Relaxed structures: Sc3NiGa2Al3

In Sc3NiGa2Al3, every Ni atom was replaced by Ru, Ir or Pt. Each began in the structure of Sc3NiGa2Al3, and the atoms and the lattice relaxed within its symmetry.

Sc3NiGa2Al3 (P-62m), relaxed in AM05 (VASP):
{"group": "P-62m", "cell": {"a": 6.591, "c": 4.002}, "sites": [["Al", "3g", 0, 0.7644, 0.5], ["Ga", "2d", "1/3", "2/3", 0.5], ["Ni", "1a", 0, 0, 0], ["Sc", "3f", 0, 0.4113, 0]]}

Sc3NiGa2Al3 (P-62m), relaxed in N12 (VASP):
{"group": "P-62m", "cell": {"a": 6.568, "c": 4.014}, "sites": [["Al", "3g", 0, 0.7658, 0.5], ["Ga", "2d", "1/3", "2/3", 0.5], ["Ni", "1a", 0, 0, 0], ["Sc", "3f", 0, 0.4136, 0]]}

Sc3NiGa2Al3 (P-62m), relaxed in SCAN (VASP):
{"group": "P-62m", "cell": {"a": 6.615, "c": 4.003}, "sites": [["Al", "3g", 0, 0.7647, 0.5], ["Ga", "2d", "1/3", "2/3", 0.5], ["Ni", "1a", 0, 0, 0], ["Sc", "3f", 0, 0.4104, 0]]}

Sc3RuGa2Al3 (P-62m), relaxed in AM05 (VASP):
{"group": "P-62m", "cell": {"a": 6.6, "c": 4.123}, "sites": [["Al", "3g", 0, 0.7642, 0.5], ["Ga", "2d", "1/3", "2/3", 0.5], ["Ru", "1a", 0, 0, 0], ["Sc", "3f", 0, 0.4191, 0]]}

Sc3RuGa2Al3 (P-62m), relaxed in N12 (VASP):
{"group": "P-62m", "cell": {"a": 6.589, "c": 4.109}, "sites": [["Al", "3g", 0, 0.7642, 0.5], ["Ga", "2d", "1/3", "2/3", 0.5], ["Ru", "1a", 0, 0, 0], ["Sc", "3f", 0, 0.4202, 0]]}

Sc3RuGa2Al3 (P-62m), relaxed in SCAN (VASP):
{"group": "P-62m", "cell": {"a": 6.643, "c": 4.109}, "sites": [["Al", "3g", 0, 0.7647, 0.5], ["Ga", "2d", "1/3", "2/3", 0.5], ["Ru", "1a", 0, 0, 0], ["Sc", "3f", 0, 0.4171, 0]]}

Sc3IrGa2Al3 (P-62m), relaxed in AM05 (VASP):
{"group": "P-62m", "cell": {"a": 6.624, "c": 4.092}, "sites": [["Al", "3g", 0, 0.7626, 0.5], ["Ga", "2d", "1/3", "2/3", 0.5], ["Ir", "1a", 0, 0, 0], ["Sc", "3f", 0, 0.4194, 0]]}

Sc3IrGa2Al3 (P-62m), relaxed in N12 (VASP):
{"group": "P-62m", "cell": {"a": 6.612, "c": 4.068}, "sites": [["Al", "3g", 0, 0.762, 0.5], ["Ga", "2d", "1/3", "2/3", 0.5], ["Ir", "1a", 0, 0, 0], ["Sc", "3f", 0, 0.42, 0]]}

Sc3IrGa2Al3 (P-62m), relaxed in SCAN (VASP):
{"group": "P-62m", "cell": {"a": 6.656, "c": 4.081}, "sites": [["Al", "3g", 0, 0.7635, 0.5], ["Ga", "2d", "1/3", "2/3", 0.5], ["Ir", "1a", 0, 0, 0], ["Sc", "3f", 0, 0.4171, 0]]}

Sc3PtGa2Al3 (P-62m), relaxed in AM05 (VASP):
{"group": "P-62m", "cell": {"a": 6.643, "c": 4.085}, "sites": [["Al", "3g", 0, 0.7592, 0.5], ["Ga", "2d", "1/3", "2/3", 0.5], ["Pt", "1a", 0, 0, 0], ["Sc", "3f", 0, 0.4216, 0]]}

Sc3PtGa2Al3 (P-62m), relaxed in N12 (VASP):
{"group": "P-62m", "cell": {"a": 6.634, "c": 4.065}, "sites": [["Al", "3g", 0, 0.7586, 0.5], ["Ga", "2d", "1/3", "2/3", 0.5], ["Pt", "1a", 0, 0, 0], ["Sc", "3f", 0, 0.4218, 0]]}

Sc3PtGa2Al3 (P-62m), relaxed in SCAN (VASP):
{"group": "P-62m", "cell": {"a": 6.668, "c": 4.078}, "sites": [["Al", "3g", 0, 0.7603, 0.5], ["Ga", "2d", "1/3", "2/3", 0.5], ["Pt", "1a", 0, 0, 0], ["Sc", "3f", 0, 0.4196, 0]]}
